Relaxed surfaces of Mo2O3 (R-3c)

Miller indices refer to the conventional cell with roughly a = 5.3 Å, c = 14.4 Å. A slab's termination, or an adsorbate's site, needn't be the most stable one. Unless it was free, the lattice is the bulk crystal's, which may come from another functional.

A (0001) slab with CO added as an adsorbate (1 C, 24 Mo and 37 O atoms), relaxed in r2SCAN+U with the first 18 atoms held:
62
Lattice="0 9.1677 0 -7.9395 4.5838 0 0 0 24.1446" pbc="T T F"
Mo -2.652 4.586 6.747
Mo -5.298 9.17 6.749
Mo -0.006 9.169 6.747
O -1.748 2.931 7.134
O -4.535 4.634 7.14
O -6.967 6.194 7.146
O -1.673 6.194 7.146
O -4.393 7.515 7.135
O -7.182 9.217 7.142
O -1.889 9.217 7.142
O -4.321 10.779 7.147
O -7.04 12.099 7.135
Mo -5.302 3.062 8.276
Mo -0.009 3.06 8.276
Mo -2.655 7.645 8.276
Mo -2.651 1.532 8.459
Mo -5.297 6.116 8.459
Mo -0.003 6.116 8.459
O -0.856 1.581 9.595
O -3.584 3.074 9.584
O -6.161 4.542 9.599
O -0.862 4.538 9.603
O -3.498 6.159 9.6
O -6.24 7.649 9.59
O -0.95 7.652 9.595
O -3.507 9.117 9.605
O -6.14 10.74 9.593
Mo -0.01 0.009 10.692
Mo -2.646 4.587 10.7
Mo -5.297 9.164 10.693
Mo -5.293 3.061 10.943
Mo -0.005 3.058 10.951
Mo -2.656 7.636 10.958
O -1.795 3.098 12.043
O -7.092 6.066 12.048
O -7.004 9.173 12.048
O -4.445 10.651 12.023
O -7.087 12.283 12.017
O -4.35 4.568 12.059
O -1.801 6.064 12.065
O -4.449 7.682 12.057
O -1.717 9.163 12.06
Mo -5.294 6.093 13.189
Mo -7.92 10.726 13.182
Mo -2.678 10.691 13.183
Mo -2.646 4.573 13.374
Mo -5.295 9.196 13.363
Mo -7.936 13.74 13.361
O -6.188 4.595 14.432
O -6.175 10.758 14.396
O -0.994 1.441 14.492
O -3.451 3.021 14.484
O -0.894 4.735 14.511
O -3.617 6.041 14.495
O -6.056 7.596 14.498
O -0.754 7.599 14.526
O -3.566 9.306 14.527
Mo -0.009 3.059 14.841
Mo -2.643 7.654 14.888
Mo -5.237 3.11 15.215
C -4.579 4.215 16.881
O -4.296 4.67 17.891

A (0001) slab with CO added as an adsorbate (1 C, 24 Mo and 37 O atoms), relaxed in r2SCAN+U with the first 18 atoms held:
62
Lattice="0 9.1677 0 -7.9395 4.5838 0 0 0 24.1446" pbc="T T F"
Mo -2.652 4.586 6.747
Mo -5.298 9.17 6.749
Mo -0.006 9.169 6.747
O -1.748 2.931 7.134
O -4.535 4.634 7.14
O -6.967 6.194 7.146
O -1.673 6.194 7.146
O -4.393 7.515 7.135
O -7.182 9.217 7.142
O -1.889 9.217 7.142
O -4.321 10.779 7.147
O -7.04 12.099 7.135
Mo -5.302 3.062 8.276
Mo -0.009 3.06 8.276
Mo -2.655 7.645 8.276
Mo -2.651 1.532 8.459
Mo -5.297 6.116 8.459
Mo -0.003 6.116 8.459
O -0.856 1.582 9.596
O -3.584 3.074 9.584
O -6.161 4.542 9.6
O -0.861 4.538 9.603
O -3.497 6.158 9.598
O -6.24 7.649 9.591
O -0.95 7.652 9.594
O -3.509 9.117 9.604
O -6.14 10.739 9.592
Mo -0.01 0.009 10.692
Mo -2.646 4.587 10.7
Mo -5.297 9.163 10.696
Mo -5.293 3.059 10.943
Mo -0.004 3.058 10.953
Mo -2.657 7.636 10.959
O -1.796 3.098 12.045
O -4.446 10.65 12.027
O -7.087 12.282 12.015
O -4.349 4.568 12.058
O -7.09 6.065 12.051
O -1.802 6.065 12.066
O -4.449 7.68 12.059
O -7.004 9.172 12.052
O -1.718 9.162 12.06
Mo -5.291 6.091 13.193
Mo -7.92 10.728 13.184
Mo -2.677 10.689 13.185
Mo -2.647 4.574 13.374
Mo -5.295 9.193 13.367
Mo -7.933 13.738 13.361
O -6.185 4.585 14.43
O -6.173 10.762 14.391
O -0.991 1.44 14.491
O -3.448 3.022 14.486
O -0.893 4.732 14.51
O -3.618 6.037 14.504
O -6.058 7.593 14.501
O -0.756 7.601 14.525
O -3.565 9.305 14.528
Mo -0.01 3.058 14.846
Mo -2.644 7.652 14.887
Mo -5.229 3.108 15.224
C -4.587 4.293 16.84
O -4.334 4.845 17.806

A (0001) slab with H2O added as an adsorbate (2 H, 24 Mo and 37 O atoms), relaxed in r2SCAN+U with the first 18 atoms held:
63
Lattice="0 9.1677 0 -7.9395 4.5838 0 0 0 24.1446" pbc="T T F"
Mo -2.652 4.586 6.747
Mo -5.298 9.17 6.749
Mo -0.006 9.169 6.747
O -1.748 2.931 7.134
O -4.535 4.634 7.14
O -6.967 6.194 7.146
O -1.673 6.194 7.146
O -4.393 7.515 7.135
O -7.182 9.217 7.142
O -1.889 9.217 7.142
O -4.321 10.779 7.147
O -7.04 12.099 7.135
Mo -5.302 3.062 8.276
Mo -0.009 3.06 8.276
Mo -2.655 7.645 8.276
Mo -2.651 1.532 8.459
Mo -5.297 6.116 8.459
Mo -0.003 6.116 8.459
O -0.852 1.568 9.59
O -3.59 3.071 9.588
O -6.155 4.54 9.602
O -0.872 4.538 9.601
O -3.501 6.162 9.597
O -6.235 7.655 9.588
O -0.945 7.651 9.593
O -3.505 9.121 9.604
O -6.141 10.744 9.595
Mo 0 0.001 10.696
Mo -2.66 4.588 10.7
Mo -5.294 9.173 10.696
Mo -0.008 3.055 10.946
Mo -5.293 3.06 10.952
Mo -2.652 7.638 10.951
O -1.796 3.103 12.03
O -4.448 7.679 12.043
O -7.003 9.158 12.036
O -4.375 4.583 12.067
O -7.108 6.067 12.052
O -1.8 6.066 12.052
O -1.703 9.157 12.061
O -4.447 10.655 12.058
O -7.075 12.28 12.051
Mo -2.636 1.538 13.189
Mo -5.323 6.125 13.196
Mo -7.932 10.677 13.184
Mo -0.005 0.003 13.374
Mo -2.633 4.573 13.364
Mo -5.313 9.151 13.366
O -0.87 4.634 14.415
O -0.976 1.458 14.487
O -3.378 2.999 14.539
O -3.637 6.024 14.499
O -6.128 7.619 14.472
O -0.761 7.584 14.514
O -3.561 9.298 14.504
O -6.279 10.601 14.526
O -6.193 4.708 14.568
Mo -5.266 12.19 14.847
Mo -2.655 7.639 14.853
Mo -0.019 3.02 15.174
H -6.601 5.494 15.924
O -7.086 6.059 16.596
H -7.795 5.487 16.911

A (0001) slab (24 Mo and 36 O atoms), relaxed in r2SCAN+U with the first 18 atoms held:
60
Lattice="0 9.1677 0 -7.9395 4.5838 0 0 0 24.1446" pbc="T T F"
Mo -2.652 4.586 6.747
Mo -5.298 9.17 6.749
Mo -0.006 9.169 6.747
O -1.748 2.931 7.134
O -4.535 4.634 7.14
O -6.967 6.194 7.146
O -1.673 6.194 7.146
O -4.393 7.515 7.135
O -7.182 9.217 7.142
O -1.889 9.217 7.142
O -4.321 10.779 7.147
O -7.04 12.099 7.135
Mo -5.302 3.062 8.276
Mo -0.009 3.06 8.276
Mo -2.655 7.645 8.276
Mo -2.651 1.532 8.459
Mo -5.297 6.116 8.459
Mo -0.003 6.116 8.459
O -0.852 1.574 9.595
O -3.589 3.07 9.589
O -6.158 4.54 9.602
O -0.864 4.539 9.602
O -3.498 6.158 9.594
O -6.237 7.653 9.59
O -0.943 7.654 9.59
O -3.512 9.122 9.602
O -6.144 10.742 9.594
Mo -0.005 0.003 10.699
Mo -2.65 4.587 10.699
Mo -5.298 9.17 10.698
Mo -0.005 3.056 10.949
Mo -2.652 7.64 10.948
Mo -5.298 12.225 10.948
O -1.792 3.105 12.046
O -4.438 7.689 12.044
O -7.083 12.273 12.044
O -4.359 4.574 12.056
O -7.097 6.07 12.053
O -1.804 6.071 12.052
O -7.006 9.158 12.057
O -1.713 9.157 12.057
O -4.451 10.654 12.05
Mo -5.298 6.111 13.188
Mo -0.006 6.114 13.188
Mo -2.654 10.694 13.188
Mo -2.648 4.583 13.37
Mo -5.294 9.167 13.37
Mo -0.001 9.166 13.371
O -0.982 1.449 14.499
O -3.414 3.01 14.505
O -6.203 4.713 14.513
O -0.909 4.713 14.51
O -3.628 6.032 14.501
O -6.06 7.595 14.504
O -0.768 7.595 14.506
O -3.557 9.295 14.513
O -6.275 10.617 14.501
Mo -5.297 3.059 14.901
Mo -0.004 3.059 14.896
Mo -2.651 7.642 14.901
